Relaxed structures: Ga3La on amorphous SiO2

The learned potential PET-MAD made the oxide and the electrode by melting and quenching. DFT then relaxed the atoms toward forces of 0.1 eV/Å.

A periodic stack of oxide and electrode (Ga39La13O68Si34), relaxed in r2SCAN:
154
Lattice="10.5 0 0 0 10.5 0 0 0 25.5687" pbc="T T T"
O 3.906 2.185 0.112
Si 2.052 7.649 0.057
O 6.275 8.048 0.239
O 1.561 6.116 0.298
O 8.164 3.608 0.392
O 8.615 9.362 0.369
Si 4.832 8.786 0.481
Si 2.693 2.853 0.92
O 6.397 1.682 1.032
Si 7.623 8.321 1.112
O 1.591 8.669 1.22
Si 7.7 2.516 1.533
O 8.472 6.971 1.514
O 1.883 1.729 1.729
O 8.918 1.487 1.851
O 3.29 3.947 1.954
O 4.542 8.873 2.073
O 7.091 8.805 2.563
O 10.32 9.798 2.703
Si 1.325 9.151 2.758
O 7.233 3.256 2.896
Si 9.556 0.687 3.136
Si 8.574 6.676 3.101
Si 1.787 1.433 3.324
Si 5.621 9.072 3.266
O 2.228 10.356 3.41
Si 3.391 3.932 3.575
O 1.715 7.812 3.616
O 5.777 0.091 3.735
O 9.604 5.488 3.675
O 0.245 1.593 3.786
O 7.143 6.364 3.816
O 4.931 3.945 4.021
O 2.694 2.543 4.085
O 2.634 5.279 4.081
O 9.335 7.781 4.092
O 8.385 0.477 4.201
Si 6.416 3.361 4.301
O 5.179 8.196 4.522
Si 2.171 6.691 4.688
Si 6.899 0.501 4.853
Si 9.808 6.487 5.005
O 6.396 2.008 5.161
O 7.181 4.295 5.348
Si 7.166 5.885 5.402
O 0.799 6.501 5.625
O 3.219 7.216 5.801
O 8.617 6.275 6.084
Si 4.841 7.704 6.072
O 5.843 6.37 6.169
O 6.83 10.194 6.209
Ga 1.659 0.686 7.82
La 1.588 7.901 7.907
Ga 3.096 2.767 7.978
Ga 9.799 10.393 8.033
La 6.274 0.734 8.119
Ga 4.793 8.359 8.371
Ga 7.627 3.696 9.126
La 4.796 5.015 9.25
Ga 9.062 8.402 9.269
Ga 3.369 10.045 9.4
Ga 9.36 1.954 9.459
Ga 1.673 5.146 9.521
Ga 1.313 2.438 10.093
Ga 6.621 8.405 10.122
Ga 7.83 6.027 10.318
Ga 3.858 1.832 10.412
Ga 10.378 6.716 10.557
Ga 3.055 7.424 10.652
Ga 8.074 0.026 10.812
Ga 6.527 2.422 11.015
La 0.829 9.824 11.174
Ga 2.5 4.295 11.738
Ga 5.314 6.987 11.806
La 9.614 3.962 12.039
Ga 6.485 4.691 12.485
Ga 4.524 3.01 12.716
La 5.377 10.33 12.679
Ga 0.919 7.049 12.873
Ga 9.016 0.206 13.144
La 8.216 7.444 13.303
Ga 2.736 8.958 13.357
La 1.752 1.762 13.6
Ga 1.648 4.948 14.169
Ga 4.707 7.648 14.423
Ga 0.402 9.552 14.519
Ga 4.487 4.744 14.659
Ga 8.867 2.011 14.771
Ga 7.543 4.601 14.944
Ga 4.402 1.711 14.997
Ga 0.257 7.165 15.473
Ga 10.378 3.952 15.562
Ga 6.498 8.892 15.582
Ga 6.745 0.996 15.778
Ga 2.83 6.488 15.931
Ga 0.388 1.423 16.461
Ga 5.739 3.346 16.543
Ga 8.642 6.277 16.554
La 3.197 9.763 16.624
La 9.103 9.465 16.996
La 2.638 3.31 17.142
La 5.663 6.28 17.27
La 8.399 2.818 17.738
O 3.145 0.813 18.443
Si 4.504 8.913 19.446
O 7.655 0.848 19.564
O 9.651 9.512 19.631
O 4.62 4.954 19.744
O 2.877 2.924 19.798
Si 2.72 1.258 19.897
O 5.396 7.459 19.904
O 5.425 10.303 19.903
O 5.517 2.539 20.096
O 1.227 0.724 20.247
Si 6.204 1.115 20.382
Si 4.261 3.517 20.448
Si 8.387 10.199 20.494
Si 5.049 6.161 20.788
O 3.499 8.954 20.827
Si 0.197 10.153 20.789
O 7.389 9.088 21.098
O 3.569 0.978 21.286
O 9.435 0.408 21.532
O 6.281 5.481 21.663
O 3.769 6.314 21.793
O 0.731 9.015 21.789
O 6.916 1.277 21.876
O 3.943 3.741 22.021
Si 3.758 10.017 22.021
Si 6.639 8.932 22.562
O 5.264 9.818 22.638
Si 3.624 5.098 22.88
O 6.121 7.5 23.027
O 2.626 10.004 23.208
O 8.096 3.289 23.296
Si 6.277 5.915 23.263
Si 1.166 9.288 23.339
Si 7.3 1.876 23.353
O 2.15 5.098 23.518
O 7.903 9.197 23.509
O 4.893 5.303 23.903
O 5.861 1.94 24.077
O 10.447 10.07 24.088
O 7.562 5.576 24.179
O 1.355 7.947 24.19
O 8.286 1.025 24.326
Si 8.526 4.294 24.526
O 10.091 4.779 24.477
Si 8.87 10.035 24.481
Si 1.186 4.906 24.83
O 3.654 7.878 25.412
Si 5.276 1.382 25.48
O 1.638 3.513 25.478
O 4.95 10.29 25.452

A periodic stack of oxide and electrode (Ga39La13O68Si34), relaxed in r2SCAN:
154
Lattice="10.5 0 0 0 10.5 0 0 0 26.8692" pbc="T T T"
O 3.584 0.216 0.032
O 1.243 6.029 0.134
O 2.623 3.761 0.613
O 5.25 8.812 0.871
Si 6.658 8.057 1.062
O 9.976 7.833 1.244
Si 4.185 9.947 1.297
Si 0.414 6.523 1.446
O 7.772 9.139 1.495
O 10.006 5.238 1.88
O 2.933 9.138 1.944
O 1.565 1.602 1.991
Si 2.396 3.024 2.049
O 9.956 10.409 2.093
O 4.912 0.535 2.242
Si 9.229 8.962 2.16
O 6.489 6.939 2.261
O 1.418 7.019 2.631
Si 0.179 1.193 2.764
O 9.819 2.601 2.778
O 3.776 2.774 2.817
O 1.517 4.014 2.974
Si 10.404 4.119 2.993
O 3.951 6.883 2.969
Si 2.699 7.92 2.979
Si 5.436 7.268 3.446
Si 4.612 1.549 3.466
O 9.033 8.422 3.695
O 5.54 8.896 3.811
O 5.918 2.226 4.125
O 0.462 0.701 4.29
O 10.013 4.755 4.4
O 2.578 8.651 4.424
O 3.725 0.691 4.55
O 7.426 4.469 4.832
O 5.693 6.895 5.039
Si 6.598 3.104 5.332
Si 8.806 8.294 5.3
Si 3.176 9.878 5.307
Si 8.821 5.053 5.422
Si 5.795 8.524 5.408
O 8.873 6.691 5.743
Si 0.334 0.179 5.819
O 7.333 8.857 5.807
O 7.793 2.138 5.895
O 9.927 9.29 5.981
O 4.475 9.207 6.176
O 1.901 10.298 6.262
O 5.53 3.558 6.421
O 10.138 1.358 6.701
O 9.224 4.161 6.768
Si 8.867 2.417 7.105
La 5.148 4.135 8.522
Ga 5.906 0.897 9.03
La 9.076 5.335 9.042
La 3.652 9.014 8.992
Ga 6.373 7.216 9.165
Ga 7.825 2.58 9.306
La 9.192 10.338 9.585
Ga 1.416 1.301 9.793
Ga 2.771 6.072 10.002
Ga 3.809 1.695 10.47
Ga 0.471 7.325 10.497
Ga 6.437 9.613 10.804
Ga 10.048 2.683 10.975
Ga 8.302 7.68 11.046
Ga 6.84 5.498 11.148
Ga 1.449 9.575 11.148
Ga 4.846 7.32 11.323
Ga 0.916 4.836 11.459
Ga 3.426 3.964 11.645
Ga 4.239 9.953 12.075
La 6.268 2.452 12.171
Ga 9.935 9.081 12.566
Ga 9.1 1.21 12.876
Ga 5.048 5.333 13.115
La 1.948 1.359 13.165
La 2.418 7.499 13.278
La 9.001 5.372 13.498
Ga 1.633 4.42 13.857
La 7.099 9.427 13.973
Ga 3.988 9.849 14.696
Ga 7.83 2.306 15.001
Ga 10.033 8.246 14.999
Ga 5.123 1.597 15.078
Ga 9.898 0.392 15.324
Ga 6.283 4.443 15.269
Ga 0.158 3.147 15.412
Ga 3.467 5.47 15.44
Ga 4.894 7.768 15.866
Ga 1.693 9.783 15.901
Ga 0.554 6.113 15.993
Ga 7.476 6.794 16.029
Ga 3.408 3.063 16.467
Ga 7.731 0.598 17.149
Ga 2.45 7.483 17.13
Ga 1.159 1.632 17.163
Ga 6.021 2.676 17.35
La 8.905 4.178 17.675
Ga 6.47 8.771 17.788
La 4.077 0.226 17.868
La 10.083 8.758 18.127
La 4.808 5.728 18.338
Ga 7.789 6.872 18.583
O 0.287 4.376 18.942
Si 0.95 1.434 19.684
O 2.601 1.452 20.017
O 0.455 10.378 20.243
O 8.687 4.102 20.399
Si 10.356 4.054 20.432
O 5.03 0.786 20.497
O 4.178 5.995 20.463
Si 7.679 5.436 20.557
O 0.343 2.524 20.774
O 0.191 7.815 20.819
O 4.196 3.45 20.938
Si 3.833 1.912 20.955
O 6.379 4.863 21.377
Si 4.75 4.918 21.474
O 0.332 5.18 21.55
Si 0.36 9.322 21.488
O 8.513 6.404 21.61
Si 10.101 6.603 21.82
Si 4.973 0.156 22.036
O 4.325 9.183 22.183
O 1.688 9.363 22.399
O 9.488 9.495 22.367
O 3.819 1.278 22.468
O 6.326 0.3 22.896
O 4.294 5.09 23.023
Si 3.037 8.899 23.165
O 10.262 7.251 23.333
O 2.99 7.343 23.58
Si 9.291 8.53 23.697
O 10.402 1.64 23.966
O 7.844 7.875 24.012
Si 3.957 6.17 24.171
Si 6.394 0.384 24.532
O 3.24 9.799 24.487
O 5.355 6.896 24.61
O 7.86 0.971 24.939
O 9.686 9.58 24.89
Si 9.476 0.707 25.001
O 5.079 1.212 25.021
Si 6.588 7.847 25.042
O 6.158 9.406 25.14
O 2.38 1.689 25.154
Si 0.847 2.192 25.23
Si 3.577 0.624 25.353
O 3.186 5.384 25.38
O 0.963 3.798 25.491
O 10.326 1.359 26.276
Si 2.016 4.754 26.325
O 7.049 7.363 26.525

A periodic stack of oxide and electrode (Ga39La13O68Si34), relaxed in r2SCAN:
154
Lattice="10.5 0 0 0 10.5 0 0 0 27.0445" pbc="T T T"
Si 3.06 5.577 0.071
Si 1.777 9.798 0.313
O 0.722 2.304 0.458
Si 0.456 6.984 0.519
O 1.511 5.743 0.555
O 1.262 8.35 0.756
O 3.919 4.756 1.199
O 6.397 8.532 1.187
Si 4.025 3.122 1.349
O 1.847 0.249 1.614
O 9.787 6.943 1.621
Si 1.364 1.78 1.873
O 5.312 2.482 2.071
O 2.69 2.663 2.151
O 7.068 0.414 2.354
Si 6.839 9.289 2.549
Si 6.303 1.68 3.062
O 0.268 1.864 3.063
Si 9.427 7.437 3.117
O 8.248 8.593 3.075
O 5.481 9.153 3.458
O 7.232 2.846 3.705
O 8.861 6.129 3.868
O 0.371 7.763 3.86
O 5.548 1.021 4.342
O 3.127 0.18 4.42
O 0.003 4.019 4.493
Si 4.682 10.136 4.506
Si 0.003 2.393 4.591
O 4.596 4.394 4.615
O 2.339 5.865 4.789
Si 9.555 5.232 5.025
Si 1.212 7.063 5.105
Si 7.719 3.053 5.24
O 9.031 2.046 5.292
O 1.2 1.78 5.469
Si 3.755 5.524 5.504
O 8.249 4.517 5.673
Si 2.585 0.978 5.782
Si 4.735 3.339 5.897
O 0.02 6.228 5.888
O 2.077 8.183 5.851
O 4.673 9.348 5.897
O 3.764 2.103 6.027
O 4.335 6.878 6.15
O 6.325 2.919 6.192
Si 3.556 8.382 6.678
O 4.01 4.505 6.875
O 2.485 0.089 7.092
La 4.46 6.275 8.78
La 6.62 2.331 8.939
Ga 8.896 4.392 8.917
La 2.71 9.838 9.282
Ga 5.815 9.925 9.433
Ga 0.008 0.64 9.95
Ga 6.873 5.365 10.335
Ga 9.879 6.125 10.498
Ga 1.925 6.633 10.53
La 1.341 3.409 10.606
Ga 8.011 10.254 10.74
Ga 10.476 8.625 10.807
Ga 9.01 2.294 10.907
Ga 4.74 3.953 10.941
Ga 6.212 7.839 10.854
Ga 4.583 1.374 11.064
Ga 3.81 7.662 11.896
Ga 8.572 4.497 12.077
Ga 7.029 1.716 12.221
Ga 8.395 8.084 12.257
Ga 2.511 1.044 12.436
Ga 3.154 5.077 12.535
Ga 1.939 9.028 12.739
La 9.986 0.242 13.345
La 5.513 9.803 13.351
La 6.128 6.117 13.494
Ga 1.667 3.16 13.816
La 0.212 6.209 13.82
La 4.847 2.765 14.311
Ga 8.001 4.048 14.532
Ga 7.616 1.528 14.746
Ga 3.605 7.874 14.938
Ga 8.317 8.383 14.854
Ga 2.695 0.758 15.05
Ga 3.34 5.274 15.189
Ga 10.199 2.956 15.435
Ga 1.168 8.869 15.36
Ga 8.198 6.111 15.968
Ga 6.002 8.302 16.207
Ga 8.647 0.034 16.442
Ga 6.076 0.555 16.528
Ga 1.845 6.676 16.723
Ga 0.632 0.597 16.798
Ga 5.194 4.648 17.021
Ga 10.236 5.07 17.132
La 2.09 3.29 17.311
La 7.816 3.187 17.617
La 3.469 9.914 17.585
La 9.743 7.996 17.801
Ga 4.886 2.268 17.915
Ga 4.21 6.875 17.919
Ga 6.756 6.439 18.186
O 8.118 1.759 19.777
O 0.043 2.65 20.239
O 0.047 10.46 20.306
Si 9.629 1.316 20.458
O 0.564 7.775 20.576
O 1.206 5.041 20.898
O 6.261 0.309 21.094
Si 7.333 1.521 21.262
Si 0.452 3.679 21.425
Si 0.304 9.218 21.364
Si 1.164 6.547 21.537
O 8.836 1.182 21.892
O 2.628 7.055 22.029
O 4.297 9.148 22.112
O 9.395 9.056 22.098
O 6.681 2.557 22.347
O 9.666 4.172 22.313
O 1.618 9.421 22.321
O 1.349 2.765 22.433
Si 5.595 10.067 22.4
Si 2.936 8.499 22.73
O 0.171 6.494 22.832
O 6.846 9.235 23.001
O 5.127 0.751 23.418
Si 8.427 9.206 23.368
Si 10.074 5.159 23.558
Si 5.98 2.102 23.766
Si 1.276 2.925 24.052
O 8.655 7.902 24.229
O 0.836 4.469 24.318
O 3.116 8.304 24.332
O 8.842 10.476 24.265
O 5.091 3.278 24.413
O 8.863 5.421 24.59
O 2.682 2.471 24.654
O 0.183 2.034 24.814
O 7.009 1.696 24.937
Si 3.834 3.268 25.435
Si 8.792 6.842 25.394
Si 8.024 0.593 25.514
O 3.283 4.753 25.733
O 5.391 8.45 25.683
Si 3.797 8.346 25.815
O 10.217 6.999 26.13
Si 0.063 1.43 26.304
O 7.406 9.84 26.292
O 0.74 10.459 26.307
O 7.549 7.099 26.39
O 8.983 1.326 26.576
O 3.21 9.621 26.623
Si 6.682 8.459 26.653
O 3.57 7.053 26.753
O 4.105 2.548 26.861

A periodic stack of oxide and electrode (Ga39La13O68Si34), relaxed in r2SCAN:
154
Lattice="10.5 0 0 0 10.5 0 0 0 25.9644" pbc="T T T"
Si 1.511 2.084 0.187
O 3.526 8.556 0.314
Si 7.453 3.844 0.438
O 6.126 4.761 0.53
O 0.091 2.623 0.776
Si 4.638 5.198 0.989
O 8.752 4.566 1.073
O 8.295 8.706 1.08
O 7.245 2.482 1.302
O 2.595 2.073 1.359
O 0.781 5.078 1.489
Si 10.139 3.934 1.601
O 4.601 6.632 1.762
Si 3.526 7.848 1.782
O 4.072 4.116 2.045
O 2.05 7.298 2.131
O 4.994 1.64 2.282
Si 3.689 2.593 2.401
Si 9.101 8.49 2.446
Si 0.853 6.321 2.527
O 9.935 7.111 2.508
Si 6.5 2.07 2.666
O 10.151 9.68 2.728
O 3.88 8.927 2.924
O 9.996 3.6 3.19
O 7.331 0.908 3.456
O 7.995 8.607 3.64
O 0.985 1.113 3.73
O 6.383 3.327 3.717
O 7.378 6.067 3.816
O 3.127 2.548 3.923
O 1.037 5.615 3.991
Si 0.129 10.309 4.124
Si 7.092 7.567 4.436
Si 0.151 4.34 4.484
Si 4.371 9.078 4.453
O 4.856 0.098 4.686
O 5.594 8.027 4.658
Si 1.879 1.973 4.765
Si 7.944 0.875 4.966
O 9.38 0.232 5.062
O 0.956 9.326 5.079
Si 6.59 3.195 5.324
O 1.025 3.256 5.313
Si 7.961 5.567 5.269
O 9.415 4.939 5.352
O 8.007 2.408 5.502
O 3.301 8.814 5.622
O 7.74 7.088 5.918
O 2.26 0.945 5.992
O 5.407 2.317 5.971
O 6.814 4.654 5.981
O 6.98 0.163 6.096
Si 5.389 0.67 6.118
Si 2.066 9.714 6.251
O 4.557 0.263 7.378
Ga 10.173 5.651 8.441
La 7.134 6.668 8.432
La 3.198 1.667 8.593
Ga 9.778 8.13 8.616
Ga 1.42 9.339 8.604
La 8.406 0.405 8.829
Ga 8.415 3.862 9.119
Ga 6.07 2.965 9.163
Ga 1.741 4.603 9.196
Ga 4.335 4.745 9.44
Ga 5.761 9.25 9.5
Ga 10.493 2.601 9.84
Ga 4.322 7.203 9.987
Ga 1.59 7.211 10.187
Ga 1.119 0.233 10.653
Ga 5.373 0.952 10.711
Ga 8.501 8.37 10.881
Ga 6.52 4.739 11.08
Ga 7.714 2.416 11.46
Ga 1.653 3.531 11.517
La 9.585 5.506 11.899
Ga 6.41 7.169 11.854
Ga 7.372 10.428 11.88
Ga 3.201 1.671 11.971
Ga 0.349 8.427 12.123
La 3.471 9.181 12.149
La 10.157 1.33 13.142
La 3.876 5.663 13.099
Ga 7.543 3.31 13.85
Ga 1.175 4.318 13.84
La 5.537 1.028 14.09
Ga 6.952 5.807 14.248
La 8.326 8.504 14.168
Ga 0.949 6.942 14.322
Ga 3.131 2.844 14.369
Ga 5.214 8.427 14.676
Ga 0.686 9.612 15.114
Ga 9.741 3.613 15.168
Ga 5.293 3.999 15.399
Ga 2.378 0.886 15.835
Ga 3.08 7.288 15.808
Ga 8.889 5.908 15.939
Ga 6.522 9.942 16.737
Ga 9.139 10.253 16.665
Ga 0.129 1.779 16.883
La 1.75 4.626 16.862
Ga 10.431 7.658 16.858
Ga 3.983 9.574 16.932
Ga 4.619 1.748 17.129
La 7.616 2.945 17.195
La 5.769 6.541 17.212
O 6.645 4.774 18.526
La 1.296 9.824 18.603
Si 3.721 3.392 18.906
O 2.358 2.76 19.718
O 7.571 2.92 19.964
Si 6.402 4.127 19.975
O 4.92 3.498 20.101
O 10.218 3.039 20.472
O 0.927 0.719 20.639
Si 1.193 2.338 20.731
O 0.166 8.933 20.679
O 8.934 0.809 21.011
Si 8.779 2.41 20.952
O 6.634 5.239 21.132
O 8.684 6.938 21.05
Si 10.175 10.398 21.629
Si 9.799 7.934 21.679
Si 7.525 6.266 21.992
O 1.618 2.708 22.235
O 8.347 2.949 22.403
O 9.198 9.223 22.45
O 6.654 7.497 22.591
O 0.203 7.041 22.697
O 0.325 0.487 23.054
O 8.206 5.457 23.21
O 2.354 4.876 23.305
Si 1.375 3.607 23.527
Si 8.702 3.963 23.595
O 10.309 3.967 23.784
O 4.869 9.236 23.829
O 3.264 7.204 23.941
Si 6.257 8.327 23.914
Si 0.351 7.422 24.276
O 1.116 8.846 24.371
Si 2.643 5.85 24.545
Si 0.485 10.325 24.519
O 7.378 9.226 24.586
O 1.945 3.006 24.91
O 7.852 3.483 24.881
Si 4.18 8.154 24.857
O 9.41 7.582 24.991
O 1.179 6.307 25.093
O 5.611 7.339 25.067
O 9.592 10.233 25.334
O 1.45 0.613 25.528
Si 8.662 8.937 25.486
O 3.603 5.271 25.703

A periodic stack of oxide and electrode (Ga39La13O68Si34), relaxed in r2SCAN:
154
Lattice="10.5 0 0 0 10.5 0 0 0 26.3165" pbc="T T T"
O 6.376 4.555 0.04
Si 1.332 6.264 0.323
O 1.946 1.981 0.569
Si 0.999 3.323 0.663
O 8.017 10.104 0.701
O 5.308 8.264 0.934
O 1.518 4.804 1.013
O 1.543 9.896 1.011
O 0.89 7.361 1.434
Si 6.209 5.278 1.466
O 4.697 5.857 1.573
O 7.451 6.397 1.607
O 10.307 3.066 1.757
Si 4.593 7.408 2.118
Si 1.658 8.652 2.061
Si 8.075 10.33 2.284
O 3.143 8.088 2.363
O 9.595 0.349 2.611
O 6.85 0.89 2.559
O 6.724 4.542 2.862
Si 7.856 5.754 3.075
Si 10.099 3.716 3.231
O 9.352 5.138 3.168
O 7.804 9.007 3.189
O 0.973 9.215 3.437
O 5.468 7.273 3.46
Si 0.256 0.148 3.732
O 1.44 1.313 3.809
Si 5.991 0.569 3.899
O 1.098 3.916 3.865
O 5.486 9.565 3.957
Si 6.594 8.287 4.119
O 4.697 1.458 4.298
O 9.288 2.738 4.255
O 7.719 6.812 4.285
Si 1.658 2.662 4.722
O 7.131 0.748 5.042
O 9.992 0.327 5.171
O 3.107 3.048 5.362
Si 9.655 1.875 5.605
Si 4.257 1.891 5.805
O 6.775 8.441 5.811
O 0.636 2.505 6.028
Si 7.021 1.292 6.544
La 8.759 7.203 6.51
O 5.687 2.235 6.563
O 8.49 2.002 6.72
O 3.373 1.09 6.883
Si 5.945 9.011 7.227
O 6.92 0.014 7.569
La 2.299 3.434 7.998
Ga 7.562 5.005 8.193
Ga 0.095 8.858 8.309
Ga 0.878 6.249 8.372
Ga 5.156 4.783 8.492
La 3.109 9.908 8.509
Ga 9.778 4.161 8.949
Ga 6.433 7.245 9.081
Ga 0.115 1.58 9.236
Ga 3.324 6.311 9.216
Ga 9.148 6.88 9.624
La 8.15 10.076 9.741
Ga 0.832 8.277 10.649
Ga 4.663 1.14 10.683
Ga 4.018 3.913 10.81
Ga 2.153 2.118 10.87
Ga 3.343 7.831 11.273
Ga 9.403 2.125 11.509
La 7.094 4.488 11.524
La 0.829 5.019 11.569
Ga 6.272 8.072 11.553
Ga 9.026 7.836 11.967
Ga 6.859 1.162 12.068
Ga 2.258 10.389 12.089
Ga 3.835 5.719 12.718
Ga 9.922 10.353 12.7
Ga 4.546 9.586 12.894
Ga 1.077 2.164 13.389
La 4.237 2.468 13.763
Ga 8.836 6.172 13.834
La 1.195 7.92 13.879
Ga 9.492 3.651 14.115
Ga 5.97 5.997 14.139
Ga 7.28 2.312 14.234
La 7.302 9.338 14.357
Ga 2.166 4.759 14.462
Ga 2.136 0.139 14.992
Ga 4.035 8.7 15.309
Ga 10.138 10.227 15.442
Ga 0.114 5.457 15.76
Ga 9.391 7.59 16.136
Ga 6.227 1.419 16.385
Ga 8.772 1.556 16.392
Ga 5.923 7.316 16.419
La 1.291 2.636 16.648
La 7.56 4.59 16.599
Ga 3.766 0.789 16.895
Ga 4.625 3.316 17.031
La 3.126 6.086 17.036
Ga 5.481 9.556 17.534
La 7.782 7.902 18.706
Si 0.895 4.553 18.942
O 7.802 5.461 18.856
O 1.783 6.065 19.302
O 1.668 3.112 19.515
O 10.078 4.56 19.992
Si 8.562 5.101 20.219
O 2.744 0.735 20.631
Si 2.211 6.798 20.721
O 2.733 8.375 20.661
Si 1.831 2.114 20.787
O 9.863 8.905 20.785
O 0.33 1.358 20.917
O 8.761 6.629 20.854
O 7.64 4.218 21.233
O 3.307 5.741 21.289
Si 2.612 9.825 21.467
Si 10.302 10.395 21.466
O 0.86 6.802 21.599
Si 9.9 7.472 21.657
O 2.496 3.157 21.933
O 8.852 0.186 22.091
O 5.051 3.88 22.055
O 1.136 9.846 22.215
Si 3.523 4.431 22.254
Si 6.634 3.633 22.378
O 6.995 2.044 22.587
O 3.618 9.962 22.723
Si 8.248 1.207 23.179
O 9.487 7.403 23.204
O 9.49 2.195 23.563
O 3.292 5.153 23.727
O 6.92 4.359 23.779
O 2.696 7.901 23.908
Si 3.126 9.474 24.198
O 7.939 0.328 24.498
Si 3.418 6.561 24.55
O 4.97 6.946 24.834
Si 9.476 7.056 24.799
O 2.043 10.497 24.871
Si 9.752 2.431 25.141
O 6.855 8.617 25.144
Si 7.553 4.527 25.246
O 8.36 5.936 25.161
O 4.381 9.495 25.196
O 0.335 6.395 25.373
O 9.348 8.554 25.422
O 0.438 3.473 25.453
Si 8.086 9.571 25.527
Si 5.381 8.305 25.645
O 8.41 3.193 25.659
O 10.304 1.022 25.825
O 2.796 6.52 26.035
Si 1.352 0.577 26.235

A periodic stack of oxide and electrode (Ga39La13O68Si34), relaxed in r2SCAN:
154
Lattice="10.5 0 0 0 10.5 0 0 0 24.9103" pbc="T T T"
O 6.125 3.934 0.079
O 9.26 3.196 0.262
Si 6.656 5.415 0.364
Si 3.875 6.522 0.492
Si 0.369 7.667 0.687
O 5.438 6.36 0.778
O 9.248 7.707 0.81
Si 4.08 0.742 0.924
O 0.777 6.09 0.858
O 5.364 10.221 0.864
O 7.958 10.362 0.871
O 3.138 5.144 0.965
O 1.084 3.383 1.294
O 3.443 7.816 1.33
O 2.763 10.397 1.313
Si 1.649 4.904 1.542
O 7.794 5.509 1.512
Si 10.059 2.861 1.609
O 1.066 8.532 1.898
O 4.239 1.912 2.045
Si 8.468 6.893 1.963
O 9.83 1.291 2.08
Si 2.626 8.985 2.055
Si 8.342 0.582 2.271
O 7.422 1.878 2.577
O 7.276 7.766 2.615
O 9.496 3.811 2.813
O 9.619 6.669 3.063
O 1.639 4.99 3.173
O 5.735 3.764 3.336
Si 4.528 2.606 3.481
O 3.324 9.259 3.532
O 8.028 10.061 3.538
Si 6.831 2.636 3.869
O 3.497 6.776 3.903
Si 7.351 8.619 3.972
O 3.144 3.042 4.197
O 5.573 1.706 4.441
Si 9.514 3.881 4.417
Si 1.914 4.059 4.485
Si 4.162 8.197 4.451
O 5.771 8.559 4.545
Si 9.711 6.852 4.656
O 8.098 3.084 4.859
O 0.495 3.313 4.857
O 0.78 7.235 4.958
O 8.465 7.912 5.011
Si 2.336 6.725 5.114
O 9.354 5.326 5.172
O 2.3 5.177 5.622
O 3.297 7.901 5.913
La 8.202 3.494 7.884
Ga 0.465 9.158 8.05
La 7.867 9.122 8.266
La 3.447 7.544 8.546
Ga 0.101 1.294 8.645
Ga 6.422 6.308 8.658
Ga 0.295 6.592 8.761
Ga 6.245 1.267 8.893
Ga 0.517 3.902 9.017
Ga 1.83 10.082 10.016
Ga 4.576 10.125 9.966
Ga 2.149 5.336 10.417
Ga 9.933 8.749 10.408
Ga 4.869 5.345 10.492
Ga 6.145 8.136 10.581
Ga 9.316 2.553 10.698
Ga 6.675 3.065 10.668
La 3.297 2.394 10.866
La 8.626 5.73 11.05
Ga 6.337 0.502 11.582
Ga 1.173 7.469 11.686
Ga 0.075 0.53 11.761
Ga 0.67 3.868 12.089
Ga 5.661 4.174 12.71
Ga 5.686 6.904 12.661
La 3.471 9.472 12.927
La 8.299 8.735 13.126
Ga 1.627 1.812 13.684
La 8.416 2.445 13.722
La 2.932 5.562 13.712
Ga 10.174 5.652 13.808
Ga 7.595 5.625 14.051
Ga 6.081 0.288 14.258
Ga 0.833 7.922 14.349
Ga 0.088 10.369 14.338
Ga 3.965 1.709 14.841
Ga 5.238 7.594 15.053
Ga 0.623 3.591 15.244
Ga 5.252 4.056 15.272
Ga 8.362 0.318 16.002
Ga 4.291 9.823 16.148
Ga 7.675 7.047 16.229
Ga 2.651 7.867 16.188
Ga 2.903 3.881 16.486
Ga 9.698 8.658 16.529
Ga 7.407 4.472 16.601
Ga 9.167 2.695 16.828
La 1.602 0.839 17.097
Ga 6.668 9.265 17.164
La 0.325 5.793 17.261
La 5.454 1.83 17.689
La 4.734 6.147 17.776
O 3.114 1.225 18.916
O 7.017 1.026 19.084
Si 0.092 2.042 19.55
Si 6.547 8.96 19.618
O 1.666 5.963 19.651
O 6.096 7.307 19.687
O 0.202 3.748 19.898
O 4.83 2.643 20.004
Si 7.648 1.739 20.349
Si 3.328 1.966 20.314
O 9.232 1.673 20.383
O 7.19 3.306 20.479
Si 1.469 4.483 20.533
O 2.652 3.431 20.649
O 5.303 5.154 20.682
O 1.051 1.316 20.83
O 7.78 9.046 20.814
O 5.517 9.648 20.806
Si 5.69 3.6 20.974
Si 6.198 6.464 21.07
Si 1.742 6.799 21.12
O 3.203 7.428 21.317
O 7.694 5.98 21.439
O 0.704 7.975 21.452
O 7.155 1.009 21.734
O 3.645 1.128 21.663
Si 6.807 9.936 21.814
O 1.46 5.388 21.913
Si 0.437 0.937 22.298
O 5.562 7.327 22.287
O 5.381 3.282 22.537
O 9.987 10.096 22.459
Si 4.056 7.819 22.646
Si 10.375 8.54 22.744
Si 8.486 6.117 22.854
O 9.092 7.597 22.897
Si 3.269 0.406 23.037
O 10.33 2.298 22.962
O 7.846 3.241 23.064
O 9.62 4.972 23.143
O 3.83 9.366 23.079
O 1.678 0.444 23.215
O 6.751 9.617 23.436
Si 9.347 3.415 23.565
Si 6.421 2.956 23.732
O 3.564 6.846 23.851
O 7.338 6.023 23.965
O 0.728 8.289 24.136
O 3.848 1.248 24.312
O 6.487 1.521 24.395
Si 6.659 10.493 24.806
